Sc2GeBr2 (R-3m)

This crystal was derived from Sc2GeAt2 (R-3m; itself a constructed crystal) by replacing At by Br.

Method
VASP relaxed the cell in r2SCAN+D3(BJ), with PBE PAW potentials (Sc_sv, Ge_d, Br), a 500 eV cutoff, Gaussian smearing of 0.1 eV. That geometry also served for the hybrid HSE06+D3(BJ) (VASP) and TM (VASP). A copy was also relaxed with rev-vdW-DF2 (VASP).

Computing times, on virtual CPUs of a shared Intel Xeon server
Method | k-points | One run
r2SCAN+D3(BJ) (VASP) | 10×10×10 | 5.8 min on 2 CPUs
rev-vdW-DF2 (VASP) | 10×10×10 | 2.3 min on 4 CPUs
TM (VASP) | 10×10×10 | 5.2 min on 2 CPUs
HSE06+D3(BJ) (VASP) | 6×6×6 | 27 min on 16 CPUs
One run is the wall time to compute the 5-atom cell from scratch, at fixed geometry with those k-points, plus any analysis of its bands, orbitals and charges, which differs between methods.

The formation energy's elemental references include the Br2 molecule. TM is Tao and Mo's meta-GGA, which comes from an expansion of the density matrix. TM typically makes a semiconductor's gap 1.0 eV too narrow.

Structure
The crystal is trigonal (R-3m). Its primitive cell in JSON:
{"lattice_angstrom": [[-1.9269, -3.3375, 0.0], [-3.8538, 0.0, 0.0], [1.9269, -1.1125, -9.5423]], "species": ["Sc", "Sc", "Ge", "Br", "Br"], "fractional": [[0.3862, 0.2277, 0.8415], [0.6138, 0.7723, 0.1585], [0.0, 0.0, 0.0], [0.2219, 0.5562, 0.3344], [0.7781, 0.4438, 0.6656]]}

Sc has 3 Br at 2.79 and 3 Ge at 2.69 Å.

Properties
Band gap (eV): r2SCAN+D3(BJ) gives 0.11, HSE06+D3(BJ) gives 0.34, rev-vdW-DF2 gives 0.00, TM gives 0.00
Formation energy (eV/atom): r2SCAN+D3(BJ) gives −1.656, rev-vdW-DF2 gives −1.522
Volume per atom (Å³): r2SCAN+D3(BJ) gives 24.55, rev-vdW-DF2 gives 24.40